Relaxed structures from a DFT study of interstitial H near the interface of pseudomorphic Al0.25Ga0.75N on GaN(0001)

They can include metastable forms and reference structures, such as a clean host or a free molecule. Learned potentials proposed many of the starting structures, and made any amorphous part.

A periodic cell (Al20Ga140HN160, net moment 1 μB), relaxed in r2SCAN:
321
Lattice="12.7344 0 0 0 11.0283 0 0 0 25.7721" pbc="T T T"
N 0.001 1.842 0.716
N 3.184 1.842 0.669
N 6.368 1.84 0.724
N 9.552 1.84 0.673
N 1.593 4.595 0.714
N 4.778 4.596 0.72
N 7.961 4.597 0.725
N 11.147 4.596 0.717
N 0.001 7.353 0.672
N 3.183 7.357 0.725
N 6.371 7.356 0.68
N 9.553 7.356 0.718
N 1.594 10.111 0.717
N 4.774 10.11 0.72
N 7.962 10.111 0.719
N 11.142 10.11 0.717
Ga 1.597 0.924 1.345
Ga 4.769 0.924 1.349
Ga 11.138 0.923 1.346
Ga 3.184 3.671 1.349
Ga 9.554 3.671 1.349
Ga 1.586 6.436 1.349
Ga 11.149 6.438 1.347
Ga 0 9.185 1.346
Ga 7.966 0.923 1.35
Ga 0.002 3.677 1.357
Ga 6.369 3.678 1.361
Ga 4.782 6.439 1.35
Ga 7.957 6.439 1.353
Ga 3.183 9.194 1.362
Ga 6.368 9.189 1.351
Ga 9.552 9.192 1.359
N 1.593 0.921 3.297
N 4.771 0.921 3.3
N 7.96 0.921 3.301
N 11.14 0.921 3.298
N -0.001 3.677 3.305
N 3.183 3.675 3.299
N 6.366 3.677 3.308
N 9.55 3.674 3.3
N 1.588 6.434 3.299
N 4.776 6.435 3.3
N 7.957 6.435 3.302
N 11.143 6.435 3.299
N -0.001 9.188 3.298
N 3.182 9.191 3.308
N 6.366 9.19 3.302
N 9.55 9.191 3.306
Ga 3.182 1.839 3.943
Ga 6.366 1.838 3.939
Ga 9.55 1.838 3.942
Ga 12.733 1.838 3.938
Ga 1.591 4.596 3.939
Ga 4.773 4.596 3.94
Ga 7.959 4.596 3.94
Ga 11.141 4.596 3.938
Ga 3.182 7.352 3.939
Ga 6.366 7.353 3.943
Ga 9.55 7.352 3.94
Ga 12.733 7.353 3.942
Ga 1.589 10.111 3.938
Ga 4.774 10.111 3.94
Ga 7.957 10.11 3.94
Ga 11.142 10.11 3.938
N 3.18 1.838 5.894
N 6.363 1.837 5.892
N 9.547 1.838 5.893
N 12.731 1.837 5.89
N 1.589 4.595 5.892
N 4.771 4.595 5.892
N 7.955 4.595 5.892
N 11.139 4.595 5.891
N 3.18 7.351 5.891
N 6.364 7.352 5.894
N 9.547 7.352 5.892
N 12.731 7.352 5.893
N 1.588 10.109 5.891
N 4.772 10.109 5.893
N 7.955 10.109 5.892
N 11.139 10.109 5.89
Ga 1.587 0.918 6.527
Ga 4.772 0.918 6.529
Ga 7.955 0.918 6.529
Ga 11.139 0.918 6.527
Ga 3.18 3.676 6.529
Ga 6.363 3.676 6.529
Ga 9.547 3.676 6.528
Ga 12.73 3.676 6.527
Ga 1.588 6.432 6.528
Ga 4.771 6.432 6.529
Ga 7.955 6.432 6.529
Ga 11.138 6.432 6.528
Ga 3.179 9.19 6.527
Ga 6.364 9.19 6.529
Ga 9.547 9.19 6.528
Ga 12.73 9.19 6.527
N 1.586 0.917 8.481
N 4.77 0.917 8.483
N 7.953 0.917 8.482
N 11.136 0.917 8.48
N 3.178 3.675 8.483
N 6.361 3.675 8.485
N 9.544 3.675 8.482
N 12.728 3.675 8.483
N 1.586 6.431 8.482
N 4.77 6.431 8.483
N 7.953 6.431 8.483
N 11.136 6.431 8.481
N 3.178 9.188 8.483
N 6.362 9.188 8.483
N 9.544 9.189 8.484
N 12.728 9.189 8.48
Ga 3.177 1.836 9.114
Ga 6.362 1.836 9.117
Ga 9.544 1.836 9.115
Ga 12.727 1.834 9.113
Ga 1.586 4.594 9.116
Ga 4.768 4.594 9.118
Ga 7.954 4.594 9.118
Ga 11.134 4.594 9.115
Ga 3.178 7.349 9.116
Ga 9.544 7.35 9.117
Ga 6.362 7.35 9.116
Ga 12.727 7.351 9.112
Ga 1.584 10.107 9.114
Ga 4.771 10.107 9.116
Ga 7.952 10.108 9.118
Ga 11.137 10.108 9.116
N 3.175 1.834 11.07
N 6.36 1.835 11.074
N 9.541 1.836 11.069
N 12.723 1.831 11.069
N 1.585 4.594 11.075
N 4.764 4.594 11.077
N 7.952 4.594 11.076
N 11.129 4.595 11.072
N 3.177 7.346 11.073
N 6.359 7.349 11.071
N 9.542 7.348 11.074
N 12.725 7.349 11.066
N 1.581 10.104 11.071
N 4.77 10.106 11.073
N 7.948 10.109 11.075
N 11.136 10.108 11.073
Ga 1.581 0.913 11.7
Ga 4.768 0.915 11.703
Ga 7.952 0.918 11.709
Ga 11.131 0.917 11.707
Ga 3.174 3.671 11.706
Ga 6.359 3.674 11.699
Ga 9.541 3.672 11.708
Ga 12.722 3.671 11.689
Ga 1.581 6.434 11.702
Ga 4.769 6.432 11.709
Ga 7.95 6.432 11.71
Ga 11.135 6.432 11.707
Ga 3.176 9.187 11.695
Ga 6.36 9.186 11.709
Ga 9.542 9.188 11.698
Ga 12.725 9.185 11.706
N 12.716 3.669 13.638
N 3.175 9.185 13.646
N 9.541 9.188 13.648
N 1.605 0.925 13.66
N 4.739 0.93 13.665
N 7.978 0.936 13.674
N 11.099 0.933 13.67
N 3.17 3.633 13.675
N 9.538 3.637 13.672
N 6.355 3.674 13.654
N 4.799 6.447 13.677
N 7.92 6.449 13.674
N 11.164 6.448 13.67
N 1.551 6.453 13.665
N 12.722 9.149 13.669
N 6.36 9.151 13.674
Al 3.169 1.817 14.245
Ga 6.356 1.835 14.284
Al 9.54 1.835 14.27
Ga 12.722 1.832 14.276
Ga 1.566 4.597 14.257
Ga 4.764 4.591 14.279
Ga 7.949 4.594 14.283
Ga 11.13 4.592 14.278
Ga 3.174 7.349 14.28
Al 12.723 7.349 14.267
Al 6.362 7.351 14.27
Ga 9.543 7.351 14.283
Ga 1.58 10.099 14.277
Ga 4.766 10.104 14.28
Ga 7.952 10.108 14.282
Ga 11.133 10.106 14.282
N 3.162 1.8 16.135
N 9.539 1.836 16.167
N 12.721 1.868 16.239
N 1.525 4.58 16.215
N 7.913 4.578 16.249
N 11.158 4.574 16.239
N 12.726 7.344 16.165
N 3.178 7.381 16.247
N 6.362 7.352 16.17
N 9.544 7.388 16.245
N 1.611 10.073 16.237
N 4.735 10.087 16.243
N 7.984 10.095 16.243
N 11.103 10.088 16.242
N 6.351 1.878 16.253
N 4.774 4.566 16.262
Ga 3.124 3.635 16.727
Ga 1.573 0.898 16.831
Ga 4.754 0.917 16.836
Ga 7.954 0.926 16.845
Ga 11.123 0.917 16.842
Al 6.353 3.68 16.834
Ga 9.541 3.665 16.834
Al 12.713 3.669 16.831
Ga 1.576 6.433 16.835
Ga 4.776 6.437 16.828
Ga 7.95 6.439 16.843
Ga 11.14 6.432 16.841
Al 3.175 9.185 16.839
Ga 6.363 9.191 16.835
Al 9.544 9.191 16.84
Ga 12.721 9.173 16.841
N 2.978 3.471 18.693
N 6.39 3.692 18.744
N 12.728 3.667 18.728
N 3.18 9.188 18.736
N 9.546 9.196 18.735
N 1.573 0.878 18.794
N 4.725 0.944 18.803
N 11.095 0.932 18.803
N 7.98 0.96 18.807
N 9.569 3.632 18.797
N 1.569 6.445 18.802
N 11.175 6.445 18.803
N 4.843 6.534 18.801
N 7.93 6.462 18.812
N 12.718 9.13 18.801
N 6.378 9.198 18.798
H 3.952 3.695 18.884
Al 3.116 1.714 19.415
Ga 6.353 1.843 19.428
Al 9.548 1.837 19.412
Ga 12.715 1.832 19.408
Ga 1.542 4.605 19.418
Ga 8.03 4.602 19.418
Ga 11.155 4.59 19.411
Al 12.73 7.343 19.409
Ga 3.175 7.371 19.425
Al 6.416 7.438 19.412
Ga 9.564 7.369 19.413
Ga 1.572 10.068 19.413
Ga 4.766 10.107 19.412
Ga 7.977 10.133 19.413
Ga 11.134 10.102 19.411
Ga 5.187 4.877 19.595
N 3.18 1.833 21.289
N 9.551 1.842 21.3
N 0.005 7.348 21.297
N 6.374 7.363 21.299
N -0.001 1.876 21.365
N 6.365 1.883 21.379
N 1.569 4.576 21.362
N 4.842 4.604 21.422
N 7.934 4.58 21.372
N 11.183 4.577 21.368
N 3.187 7.395 21.377
N 9.556 7.394 21.37
N 1.622 10.086 21.37
N 4.742 10.094 21.37
N 7.996 10.098 21.37
N 11.112 10.09 21.368
Ga 1.587 0.918 21.984
Ga 4.768 0.923 21.985
Ga 7.971 0.926 21.984
Ga 11.136 0.922 21.979
Al 0.003 3.673 21.979
Ga 3.183 3.663 21.967
Al 6.401 3.663 22.022
Ga 9.565 3.667 21.986
Ga 1.586 6.44 21.985
Ga 7.962 6.446 21.987
Ga 11.153 6.438 21.98
Ga 4.784 6.49 22.032
Al 3.181 9.199 21.984
Ga 6.373 9.2 21.986
Al 9.554 9.194 21.98
Ga 12.732 9.179 21.981
N 1.629 0.942 23.932
N 4.742 0.942 23.934
N 7.997 0.943 23.935
N 11.11 0.941 23.931
N 3.194 3.639 23.917
N 9.556 3.638 23.936
N 0.006 3.678 23.866
N 6.378 3.677 23.892
N 1.561 6.455 23.934
N 7.926 6.457 23.937
N 11.181 6.455 23.932
N 0.001 9.15 23.933
N 3.185 9.194 23.871
N 6.37 9.155 23.936
N 9.553 9.193 23.869
N 4.814 6.465 23.959
Ga 0.001 1.845 24.541
Al 3.186 1.841 24.548
Ga 1.593 4.593 24.539
Ga 4.784 4.595 24.549
Ga 11.153 4.595 24.542
Ga 9.556 7.361 24.543
Ga 1.595 10.109 24.543
Ga 4.772 10.109 24.546
Ga 7.968 10.11 24.544
Ga 11.14 10.109 24.541
Ga 6.371 1.839 24.552
Al 9.554 1.84 24.552
Ga 7.966 4.599 24.554
Al 0.001 7.353 24.55
Ga 3.179 7.365 24.555
Al 6.377 7.361 24.564

A periodic cell (Al20Ga140HN160, net moment 1 μB), relaxed in r2SCAN:
321
Lattice="12.7344 0 0 0 11.0283 0 0 0 25.7721" pbc="T T T"
N 3.184 1.839 0.681
N 6.37 1.842 0.725
N 9.551 1.838 0.668
N 12.732 1.842 0.725
N 1.587 4.596 0.725
N 4.78 4.596 0.725
N 7.958 4.594 0.713
N 11.144 4.595 0.713
N 0 7.353 0.668
N 3.184 7.354 0.715
N 6.367 7.353 0.668
N 9.551 7.355 0.712
N 1.594 10.106 0.725
N 4.774 10.105 0.725
N 7.96 10.109 0.714
N 11.142 10.109 0.714
Ga 4.772 0.922 1.35
Ga 7.967 0.922 1.347
Ga 11.135 0.922 1.347
Ga 3.184 3.672 1.35
Ga 9.551 3.671 1.343
Ga 1.586 6.439 1.348
Ga 4.782 6.439 1.348
Ga 7.954 6.436 1.342
Ga 11.147 6.437 1.342
Ga 6.37 9.183 1.347
Ga 12.732 9.183 1.347
Ga 1.596 0.922 1.35
Ga 6.37 3.678 1.363
Ga 12.731 3.678 1.363
Ga 3.184 9.188 1.364
Ga 9.551 9.191 1.353
N 1.594 0.92 3.301
N 4.774 0.92 3.301
N 7.962 0.92 3.299
N 11.14 0.92 3.299
N 0 3.677 3.309
N 3.184 3.675 3.301
N 6.368 3.677 3.309
N 9.551 3.674 3.296
N 1.591 6.436 3.3
N 4.777 6.436 3.3
N 7.957 6.434 3.295
N 11.145 6.434 3.295
N 0 9.188 3.299
N 3.184 9.19 3.31
N 6.368 9.188 3.299
N 9.551 9.191 3.302
Ga 0 1.837 3.938
Ga 3.184 1.839 3.942
Ga 6.368 1.837 3.938
Ga 9.551 1.839 3.94
Ga 1.593 4.596 3.939
Ga 4.775 4.596 3.939
Ga 7.961 4.596 3.936
Ga 11.141 4.596 3.936
Ga 0 7.353 3.94
Ga 3.184 7.352 3.941
Ga 6.368 7.353 3.94
Ga 9.551 7.352 3.933
Ga 1.591 10.11 3.939
Ga 4.777 10.11 3.939
Ga 7.959 10.11 3.936
Ga 11.143 10.11 3.936
N 0.001 1.838 5.892
N 3.184 1.839 5.894
N 6.367 1.838 5.892
N 9.551 1.838 5.892
N 1.593 4.595 5.892
N 4.775 4.595 5.892
N 7.959 4.596 5.89
N 11.143 4.596 5.89
N 0 7.353 5.892
N 3.184 7.353 5.894
N 6.367 7.353 5.892
N 9.551 7.352 5.886
N 1.592 10.111 5.892
N 4.776 10.111 5.892
N 7.958 10.11 5.89
N 11.143 10.11 5.89
Ga 1.592 0.92 6.529
Ga 4.775 0.92 6.529
Ga 7.958 0.919 6.526
Ga 11.143 0.919 6.526
Ga 0.001 3.676 6.528
Ga 3.184 3.676 6.529
Ga 6.367 3.676 6.528
Ga 9.551 3.677 6.524
Ga 1.592 6.433 6.527
Ga 4.776 6.433 6.527
Ga 7.96 6.434 6.523
Ga 11.142 6.434 6.523
Ga 0.001 9.191 6.526
Ga 3.184 9.192 6.529
Ga 6.367 9.191 6.526
Ga 9.551 9.19 6.523
N 1.594 0.92 8.485
N 4.774 0.92 8.485
N 7.958 0.92 8.481
N 11.145 0.92 8.481
N 0.002 3.676 8.487
N 3.184 3.675 8.485
N 6.366 3.676 8.487
N 9.551 3.677 8.477
N 1.592 6.431 8.482
N 4.776 6.431 8.482
N 7.96 6.434 8.477
N 11.142 6.434 8.477
N 0.002 9.192 8.481
N 3.184 9.193 8.487
N 6.366 9.192 8.481
N 9.551 9.19 8.479
Ga 0.002 1.836 9.118
Ga 3.184 1.838 9.119
Ga 6.366 1.836 9.118
Ga 9.551 1.84 9.108
Ga 1.595 4.595 9.119
Ga 4.772 4.595 9.119
Ga 7.961 4.597 9.11
Ga 11.141 4.597 9.11
Ga -0.001 7.352 9.108
Ga 3.184 7.351 9.11
Ga 6.369 7.352 9.108
Ga 9.551 7.352 9.111
Ga 1.59 10.113 9.118
Ga 4.777 10.113 9.119
Ga 7.959 10.11 9.11
Ga 11.143 10.11 9.11
N 0.004 1.833 11.081
N 3.184 1.839 11.081
N 6.363 1.833 11.081
N 9.551 1.84 11.062
N 1.599 4.595 11.082
N 4.768 4.595 11.082
N 7.963 4.598 11.067
N 11.138 4.598 11.067
N 3.184 7.35 11.066
N 6.369 7.352 11.062
N 9.551 7.35 11.069
N 12.733 7.352 11.062
N 1.588 10.117 11.081
N 4.779 10.117 11.082
N 7.959 10.11 11.067
N 11.143 10.11 11.067
Ga 1.598 0.924 11.723
Ga 4.769 0.924 11.723
Ga 7.964 0.917 11.697
Ga 11.137 0.917 11.698
Ga 3.184 3.669 11.723
Ga 6.372 3.679 11.686
Ga 9.551 3.675 11.701
Ga 12.73 3.679 11.686
Ga 1.589 6.439 11.698
Ga 4.778 6.439 11.698
Ga 7.959 6.435 11.702
Ga 11.142 6.435 11.702
Ga 3.184 9.188 11.686
Ga 6.372 9.188 11.698
Ga 9.551 9.189 11.692
Ga 12.729 9.188 11.698
N 6.376 3.681 13.635
N 12.726 3.681 13.635
N 3.184 9.183 13.636
N 9.551 9.19 13.643
N 1.631 0.942 13.711
N 4.737 0.942 13.711
N 7.996 0.933 13.66
N 11.106 0.933 13.66
N 3.184 3.632 13.711
N 9.551 3.639 13.665
N 1.559 6.459 13.661
N 4.809 6.459 13.661
N 7.931 6.451 13.666
N 11.171 6.451 13.665
N 6.375 9.152 13.66
N 12.727 9.152 13.66
Al 3.184 1.838 14.331
Ga 6.388 1.847 14.257
Al 9.551 1.839 14.262
Ga 12.714 1.847 14.257
Ga 1.573 4.608 14.257
Ga 4.794 4.608 14.257
Ga 7.966 4.599 14.278
Ga 11.136 4.599 14.278
Ga 3.184 7.348 14.275
Al 6.374 7.352 14.262
Ga 9.551 7.354 14.28
Al 12.728 7.352 14.262
Ga 1.588 10.088 14.257
Ga 4.78 10.088 14.257
Ga 7.963 10.109 14.277
Ga 11.139 10.109 14.277
N 9.551 1.843 16.159
N 6.403 1.887 16.215
N 12.699 1.887 16.215
N 1.531 4.603 16.215
N 4.836 4.603 16.215
N 7.933 4.579 16.238
N 11.168 4.58 16.238
N 3.184 7.383 16.238
N 6.379 7.351 16.159
N 9.551 7.39 16.24
N 12.723 7.351 16.159
N 1.613 10.053 16.215
N 4.754 10.053 16.215
N 7.992 10.094 16.239
N 11.109 10.094 16.239
N 3.184 1.838 16.345
Ga 4.895 0.85 16.759
Ga 1.472 0.85 16.759
Ga 7.987 0.921 16.845
Ga 11.114 0.921 16.845
Al 6.38 3.683 16.835
Ga 9.551 3.671 16.844
Al 12.721 3.683 16.835
Ga 3.184 3.815 16.759
Ga 7.96 6.435 16.845
Ga 11.142 6.435 16.845
Ga 1.572 6.458 16.844
Ga 4.795 6.458 16.844
Al 3.184 9.179 16.834
Ga 6.387 9.166 16.845
Al 9.551 9.188 16.84
Ga 12.715 9.166 16.845
Al 3.184 1.839 18.521
N 1.594 0.92 18.737
N 4.774 0.92 18.737
N 0.004 3.675 18.727
N 3.184 3.675 18.737
N 6.364 3.675 18.727
N 3.184 9.194 18.726
N 9.551 9.191 18.732
N 7.991 0.941 18.802
N 11.111 0.941 18.802
N 9.551 3.638 18.802
N 1.558 6.452 18.801
N 4.81 6.452 18.801
N 7.926 6.452 18.802
N 11.176 6.452 18.802
N 0.002 9.152 18.802
N 6.366 9.152 18.802
Ga 0.001 1.849 19.407
Ga 6.367 1.849 19.407
Al 9.551 1.84 19.41
Ga 1.583 4.59 19.407
Ga 4.785 4.59 19.407
Ga 7.955 4.593 19.409
Ga 11.147 4.593 19.409
Ga 3.184 7.359 19.408
Al 6.37 7.352 19.409
Ga 9.551 7.359 19.41
Al 12.732 7.352 19.409
Ga 1.601 10.105 19.407
Ga 4.767 10.105 19.407
Ga 7.966 10.106 19.41
Ga 11.136 10.106 19.41
H 3.184 1.838 20.537
N 9.551 1.84 21.295
N -0.001 7.352 21.295
N 6.368 7.352 21.295
N 0.004 1.873 21.362
N 6.363 1.873 21.362
N 1.564 4.576 21.362
N 4.803 4.576 21.362
N 7.922 4.573 21.365
N 11.179 4.574 21.365
N 3.184 7.396 21.365
N 9.551 7.389 21.366
N 1.624 10.096 21.362
N 4.744 10.095 21.362
N 7.992 10.091 21.366
N 11.109 10.091 21.366
N 3.184 1.839 21.545
Ga 1.546 0.893 22.031
Ga 4.821 0.893 22.031
Ga 7.971 0.923 21.975
Ga 11.13 0.923 21.975
Al 0.002 3.676 21.978
Ga 3.184 3.73 22.03
Al 6.365 3.676 21.978
Ga 9.551 3.67 21.975
Ga 1.583 6.444 21.975
Ga 4.785 6.444 21.975
Ga 7.954 6.435 21.975
Ga 11.148 6.436 21.975
Al 3.184 9.194 21.978
Ga 6.372 9.178 21.975
Al 9.551 9.189 21.975
Ga 12.729 9.178 21.975
N 7.994 0.941 23.928
N 11.108 0.941 23.928
N 9.551 3.636 23.928
N 0.003 3.675 23.867
N 6.364 3.675 23.867
N 1.557 6.454 23.928
N 4.811 6.454 23.928
N 7.924 6.453 23.928
N 11.178 6.453 23.928
N 0.001 9.15 23.928
N 6.367 9.15 23.928
N 3.184 9.193 23.867
N 9.551 9.191 23.865
N 1.618 0.934 23.963
N 4.75 0.934 23.963
N 3.184 3.647 23.963
Al 9.551 1.839 24.545
Ga 7.956 4.593 24.537
Ga 11.146 4.593 24.537
Ga 3.184 7.357 24.539
Al 6.369 7.352 24.545
Ga 9.551 7.357 24.536
Al 12.733 7.352 24.545
Ga 7.964 10.107 24.537
Ga 11.138 10.107 24.537
Al 3.184 1.839 24.563
Ga 6.376 1.846 24.554
Ga 12.726 1.846 24.554
Ga 1.581 4.599 24.554
Ga 4.787 4.599 24.555
Ga 1.594 10.098 24.555
Ga 4.773 10.098 24.555

A periodic cell (Al20Ga140HN160, net moment 1 μB), relaxed in r2SCAN:
321
Lattice="12.7344 0 0 0 11.0283 0 0 0 25.7721" pbc="T T T"
N 3.177 1.84 0.674
N 6.361 1.843 0.712
N 9.541 1.84 0.662
N 12.728 1.841 0.71
N 1.586 4.595 0.713
N 4.772 4.597 0.719
N 7.956 4.598 0.722
N 11.14 4.596 0.712
N 3.179 7.355 0.714
N 6.364 7.354 0.669
N 9.547 7.359 0.712
N 12.73 7.354 0.665
N 1.589 10.11 0.712
N 4.768 10.106 0.725
N 7.954 10.114 0.71
N 11.135 10.111 0.709
Ga 1.588 0.922 1.347
Ga 4.763 0.923 1.349
Ga 7.959 0.925 1.348
Ga 11.131 0.923 1.342
Ga 3.177 3.673 1.35
Ga 9.55 3.672 1.347
Ga 1.581 6.437 1.344
Ga 4.776 6.44 1.349
Ga 7.952 6.442 1.349
Ga 11.144 6.439 1.343
Ga 12.729 9.185 1.342
Ga 6.363 3.68 1.36
Ga 12.73 3.677 1.356
Ga 3.174 9.189 1.362
Ga 6.364 9.184 1.35
Ga 9.547 9.194 1.355
N 1.589 0.921 3.296
N 4.77 0.921 3.297
N 7.957 0.922 3.295
N 11.136 0.922 3.293
N 3.18 3.675 3.298
N 6.364 3.677 3.304
N 9.548 3.674 3.296
N 12.731 3.677 3.302
N 1.587 6.435 3.295
N 4.774 6.436 3.298
N 7.954 6.436 3.298
N 11.141 6.436 3.294
N 3.179 9.191 3.306
N 6.365 9.189 3.298
N 9.547 9.193 3.301
N 12.73 9.189 3.293
Ga 3.179 1.839 3.942
Ga 6.364 1.838 3.94
Ga 9.548 1.839 3.941
Ga 12.73 1.838 3.937
Ga 1.589 4.597 3.938
Ga 4.771 4.597 3.939
Ga 7.958 4.597 3.938
Ga 11.139 4.597 3.937
Ga 3.179 7.351 3.939
Ga 6.364 7.353 3.943
Ga 9.549 7.353 3.937
Ga 12.731 7.354 3.939
Ga 1.586 10.11 3.938
Ga 4.772 10.11 3.938
Ga 7.956 10.111 3.939
Ga 11.14 10.111 3.936
N 3.181 1.838 5.892
N 6.365 1.838 5.89
N 9.548 1.838 5.891
N 12.732 1.838 5.888
N 1.59 4.596 5.889
N 4.773 4.596 5.89
N 7.957 4.596 5.889
N 11.14 4.596 5.888
N 3.181 7.352 5.89
N 6.365 7.353 5.893
N 9.549 7.353 5.889
N 12.732 7.353 5.89
N 1.589 10.11 5.889
N 4.773 10.11 5.89
N 7.957 10.11 5.89
N 11.14 10.11 5.888
Ga 1.589 0.919 6.527
Ga 4.773 0.919 6.528
Ga 7.957 0.919 6.528
Ga 11.141 0.919 6.527
Ga 3.181 3.677 6.528
Ga 6.365 3.677 6.528
Ga 9.549 3.677 6.527
Ga 12.732 3.676 6.527
Ga 1.589 6.433 6.527
Ga 4.773 6.433 6.528
Ga 7.958 6.433 6.527
Ga 11.14 6.434 6.527
Ga 3.181 9.191 6.527
Ga 6.365 9.191 6.528
Ga 9.549 9.191 6.527
Ga 12.732 9.191 6.527
N 1.591 0.919 8.48
N 4.775 0.919 8.481
N 7.958 0.919 8.481
N 11.142 0.919 8.48
N -0.001 3.676 8.482
N 3.183 3.676 8.481
N 6.367 3.676 8.484
N 9.55 3.676 8.481
N 1.591 6.433 8.48
N 4.774 6.433 8.481
N 7.959 6.433 8.48
N 11.142 6.433 8.48
N -0.001 9.19 8.48
N 3.183 9.19 8.483
N 6.367 9.19 8.481
N 9.55 9.19 8.483
Ga 0 1.837 9.116
Ga 3.183 1.838 9.114
Ga 6.367 1.836 9.117
Ga 9.55 1.838 9.114
Ga 1.592 4.596 9.116
Ga 4.774 4.595 9.117
Ga 7.96 4.595 9.116
Ga 11.141 4.596 9.116
Ga -0.001 7.352 9.114
Ga 3.183 7.35 9.116
Ga 6.367 7.352 9.114
Ga 9.551 7.35 9.116
Ga 1.59 10.11 9.116
Ga 4.776 10.11 9.117
Ga 7.957 10.11 9.117
Ga 11.143 10.11 9.116
N 0.001 1.835 11.073
N 3.184 1.837 11.069
N 6.368 1.834 11.075
N 9.552 1.837 11.068
N 1.595 4.596 11.073
N 4.774 4.595 11.074
N 7.962 4.596 11.073
N 11.141 4.596 11.072
N 3.184 7.348 11.073
N 9.552 7.348 11.072
N 0.001 7.351 11.068
N 6.367 7.351 11.067
N 1.589 10.11 11.073
N 4.778 10.11 11.074
N 7.957 10.11 11.074
N 11.146 10.11 11.072
Ga 1.594 0.919 11.707
Ga 4.774 0.919 11.708
Ga 7.962 0.919 11.707
Ga 11.143 0.918 11.706
Ga 0.001 3.675 11.696
Ga 3.184 3.673 11.707
Ga 6.368 3.675 11.697
Ga 9.552 3.674 11.706
Ga 1.59 6.433 11.708
Ga 4.777 6.433 11.707
Ga 7.958 6.434 11.706
Ga 11.145 6.433 11.707
Ga 0.001 9.187 11.707
Ga 3.183 9.189 11.696
Ga 6.367 9.187 11.706
Ga 9.552 9.189 11.695
N 0.003 3.674 13.646
N 6.369 3.675 13.649
N 3.184 9.188 13.646
N 9.554 9.188 13.645
N 1.625 0.935 13.67
N 4.746 0.935 13.673
N 7.993 0.935 13.672
N 11.115 0.935 13.669
N 3.185 3.639 13.67
N 9.554 3.64 13.668
N 1.562 6.449 13.671
N 4.808 6.45 13.67
N 11.176 6.449 13.67
N 7.93 6.45 13.669
N 0.002 9.152 13.67
N 6.368 9.151 13.669
Ga 0.003 1.837 14.28
Al 3.184 1.837 14.267
Ga 6.369 1.837 14.278
Al 9.557 1.838 14.263
Ga 1.593 4.593 14.281
Ga 4.775 4.594 14.278
Ga 7.963 4.595 14.276
Ga 11.146 4.594 14.28
Al 6.369 7.349 14.267
Al 0.002 7.35 14.269
Ga 3.184 7.35 14.28
Ga 9.554 7.35 14.279
Ga 1.593 10.107 14.28
Ga 4.776 10.104 14.276
Ga 7.962 10.103 14.274
Ga 11.145 10.107 14.28
N 3.184 1.837 16.165
N 9.56 1.839 16.16
N 0.004 1.872 16.241
N 6.372 1.871 16.248
N 1.565 4.574 16.243
N 4.807 4.577 16.24
N 7.934 4.578 16.236
N 11.178 4.575 16.241
N 6.369 7.349 16.164
N 0.003 7.35 16.166
N 3.185 7.385 16.242
N 9.555 7.385 16.24
N 1.624 10.089 16.242
N 4.745 10.085 16.239
N 7.994 10.082 16.236
N 11.114 10.09 16.241
Ga 1.598 0.919 16.838
Ga 4.763 0.914 16.821
Ga 7.983 0.912 16.808
Ga 11.144 0.92 16.837
Al 0.004 3.675 16.836
Ga 3.186 3.667 16.84
Al 6.372 3.685 16.819
Ga 9.556 3.67 16.835
Ga 1.587 6.434 16.84
Ga 4.782 6.436 16.837
Ga 7.957 6.437 16.837
Ga 11.152 6.434 16.839
Ga 0.002 9.18 16.84
Al 3.182 9.186 16.835
Ga 6.368 9.178 16.834
Al 9.557 9.185 16.832
N 0.004 3.674 18.731
N 6.377 3.68 18.719
N 3.184 9.187 18.731
N 9.555 9.187 18.728
N 1.628 0.934 18.802
N 4.75 0.932 18.794
N 8.02 0.921 18.782
N 11.115 0.937 18.8
N 3.191 3.632 18.806
N 9.555 3.638 18.799
N 1.56 6.448 18.801
N 4.811 6.451 18.801
N 7.929 6.452 18.799
N 11.178 6.45 18.8
N 0.001 9.149 18.801
N 6.368 9.149 18.799
Ga 6.408 1.825 19.254
Ga 0.004 1.845 19.399
Al 3.182 1.83 19.395
Al 9.563 1.842 19.389
Ga 1.589 4.589 19.403
Ga 4.784 4.597 19.396
Ga 7.964 4.597 19.398
Ga 11.155 4.592 19.401
Al 0.002 7.35 19.402
Al 6.37 7.348 19.4
Ga 3.182 7.354 19.401
Ga 9.556 7.356 19.399
Ga 1.596 10.101 19.403
Ga 4.769 10.096 19.394
Ga 7.969 10.089 19.386
Ga 11.141 10.104 19.4
H 5.364 2.392 20.99
N 3.195 1.828 21.298
N 9.526 1.849 21.285
N 6.248 1.96 21.313
N 6.367 7.349 21.292
N -0.001 7.352 21.292
N 12.727 1.879 21.36
N 1.562 4.569 21.364
N 4.818 4.573 21.368
N 7.947 4.599 21.363
N 11.178 4.578 21.362
N 3.176 7.378 21.361
N 9.554 7.4 21.359
N 1.621 10.089 21.364
N 4.732 10.055 21.36
N 7.974 10.097 21.354
N 11.103 10.097 21.36
Ga 1.58 0.92 21.971
Ga 8.034 0.878 21.99
Ga 11.138 0.924 21.969
Al 0 3.678 21.972
Ga 3.178 3.672 21.985
Ga 9.561 3.684 21.977
Al 6.407 3.786 22.028
Ga 1.578 6.431 21.972
Ga 4.775 6.445 21.973
Ga 11.15 6.44 21.971
Ga 7.964 6.459 21.975
Al 3.162 9.165 21.974
Ga 6.36 9.166 21.979
Al 9.554 9.19 21.969
Ga 12.728 9.181 21.97
Ga 4.669 0.806 22.051
N 1.62 0.941 23.924
N 11.095 0.944 23.92
N 7.972 0.952 23.907
N 3.183 3.635 23.933
N 9.549 3.642 23.927
N 6.371 3.69 23.885
N 12.731 3.678 23.862
N 1.552 6.453 23.926
N 4.807 6.455 23.927
N 7.923 6.459 23.928
N 11.173 6.458 23.924
N 6.361 9.15 23.928
N 3.177 9.189 23.863
N 9.541 9.199 23.857
N 12.727 9.153 23.924
N 4.729 0.929 23.956
Al 9.547 1.849 24.544
Ga 12.726 1.846 24.536
Ga 6.354 1.854 24.546
Ga 1.581 4.595 24.539
Ga 4.769 4.602 24.55
Ga 11.148 4.599 24.537
Ga 3.175 7.354 24.539
Al 6.364 7.35 24.549
Ga 9.55 7.364 24.537
Al 12.73 7.355 24.543
Ga 1.588 10.107 24.537
Ga 7.953 10.103 24.541
Ga 11.133 10.111 24.534
Al 3.166 1.843 24.56
Ga 7.967 4.607 24.555
Ga 4.762 10.085 24.562
